Relaxed structures from a DFT study of the reaction Cl* + H* → HCl(g) (recombinative desorption; both atoms leave one Ge atom) with both atoms from the first of two neighbouring top atoms that aren't dimerised (GeH-Cl and GeH-H) on otherwise H-covered Si(001)-2×1, with its top layer of Ge

They can include metastable forms and reference structures, such as a clean host or a free molecule. Learned potentials proposed many of the starting structures, and made any amorphous part.

A slab (Ge16H48Si96), relaxed in r2SCAN+rVV10 with the first 64 atoms held:
160
Lattice="15.3748 0 0 0 15.3748 0 0 0 25" pbc="T T F"
H 1.922 0.789 6
H 5.766 0.789 6
H 9.609 0.789 6
H 13.453 0.789 6
H 1.922 3.055 6
H 5.766 3.055 6
H 9.609 3.055 6
H 13.453 3.055 6
H 1.922 4.633 6
H 5.766 4.633 6
H 9.609 4.633 6
H 13.453 4.633 6
H 1.922 6.899 6
H 5.766 6.899 6
H 9.609 6.899 6
H 13.453 6.899 6
H 1.922 8.476 6
H 5.766 8.476 6
H 9.609 8.476 6
H 13.453 8.476 6
H 1.922 10.742 6
H 5.766 10.742 6
H 9.609 10.742 6
H 13.453 10.742 6
H 1.922 12.32 6
H 5.766 12.32 6
H 9.609 12.32 6
H 13.453 12.32 6
H 1.922 14.586 6
H 5.766 14.586 6
H 9.609 14.586 6
H 13.453 14.586 6
Si 1.922 1.922 6.968
Si 5.766 1.922 6.968
Si 9.609 1.922 6.968
Si 13.453 1.922 6.968
Si 1.922 5.766 6.968
Si 5.766 5.766 6.968
Si 9.609 5.766 6.968
Si 13.453 5.766 6.968
Si 1.922 9.609 6.968
Si 5.766 9.609 6.968
Si 9.609 9.609 6.968
Si 13.453 9.609 6.968
Si 1.922 13.453 6.968
Si 5.766 13.453 6.968
Si 9.609 13.453 6.968
Si 13.453 13.453 6.968
Si 0 1.922 8.327
Si 3.844 1.922 8.327
Si 7.687 1.922 8.327
Si 11.531 1.922 8.327
Si 0 5.766 8.327
Si 3.844 5.766 8.327
Si 7.687 5.766 8.327
Si 11.531 5.766 8.327
Si 0 9.609 8.327
Si 3.844 9.609 8.327
Si 7.687 9.609 8.327
Si 11.531 9.609 8.327
Si 0 13.453 8.327
Si 3.844 13.453 8.327
Si 7.687 13.453 8.327
Si 11.531 13.453 8.327
Si 3.873 0 9.684
Si 7.657 0 9.683
Si 11.559 0 9.685
Si 15.344 0 9.685
Si 3.875 3.843 9.683
Si 7.661 3.845 9.688
Si 11.552 3.846 9.689
Si 15.349 3.842 9.681
Si 3.875 7.687 9.682
Si 7.655 7.687 9.683
Si 11.564 7.687 9.679
Si 15.349 7.687 9.682
Si 3.875 11.531 9.683
Si 7.661 11.53 9.687
Si 11.552 11.528 9.689
Si 15.349 11.532 9.681
Si 1.921 0 10.966
Si 9.607 0 10.966
Si 1.924 3.842 10.965
Si 9.605 3.859 10.987
Si 1.924 7.687 10.965
Si 9.614 7.687 10.956
Si 1.923 11.533 10.965
Si 9.605 11.516 10.987
Si 5.764 0 11.117
Si 13.451 0 11.12
Si 5.766 3.843 11.116
Si 13.455 3.833 11.108
Si 5.763 7.687 11.118
Si 13.454 7.687 11.112
Si 5.766 11.531 11.117
Si 13.455 11.541 11.107
Si 1.922 1.921 12.285
Si 9.604 1.923 12.287
Si 1.926 5.764 12.282
Si 9.589 5.798 12.306
Si 1.926 9.61 12.282
Si 9.589 9.577 12.306
Si 1.922 13.453 12.285
Si 9.604 13.452 12.287
Si 5.767 1.921 12.515
Si 13.45 1.921 12.521
Si 5.778 5.763 12.513
Si 13.469 5.756 12.498
Si 5.778 9.611 12.513
Si 13.469 9.618 12.498
Si 5.766 13.454 12.515
Si 13.45 13.453 12.521
Si 11.446 5.72 13.735
Si 11.445 9.655 13.735
Si 0.098 1.921 13.761
Si 3.747 1.921 13.759
Si 7.783 1.928 13.764
Si 11.427 1.919 13.762
Si 0.104 5.762 13.758
Si 3.753 5.764 13.753
Si 7.775 5.853 13.794
Si 7.774 9.522 13.794
Si 0.104 9.613 13.758
Si 3.753 9.611 13.752
Si 7.783 13.447 13.763
Si 0.098 13.453 13.761
Si 3.747 13.453 13.759
Si 11.426 13.455 13.762
Ge 0.678 0 15.037
Ge 3.168 0 15.035
Ge 8.356 0 15.037
Ge 10.846 0 15.04
Ge 0.681 3.842 15.036
Ge 3.172 3.845 15.033
Ge 10.827 3.832 15.043
Ge 8.335 3.877 15.015
Ge 0.681 7.687 15.03
Ge 3.175 7.687 15.027
Ge 11.208 7.687 15.024
Ge 0.682 11.532 15.037
Ge 3.172 11.529 15.033
Ge 8.334 11.499 15.015
Ge 10.827 11.542 15.043
Ge 7.832 7.687 15.402
H 9.636 7.685 15.568
H 11.894 7.688 16.399
H 0.111 -0.001 16.464
H 3.733 0.001 16.463
H 7.795 -0.001 16.466
H 11.418 0 16.465
H 0.113 3.847 16.463
H 3.737 3.847 16.461
H 7.797 3.852 16.455
H 11.413 3.854 16.461
H 0.114 7.687 16.457
H 3.739 7.688 16.456
H 0.114 11.526 16.463
H 3.737 11.528 16.46
H 7.796 11.523 16.455
H 11.413 11.521 16.462
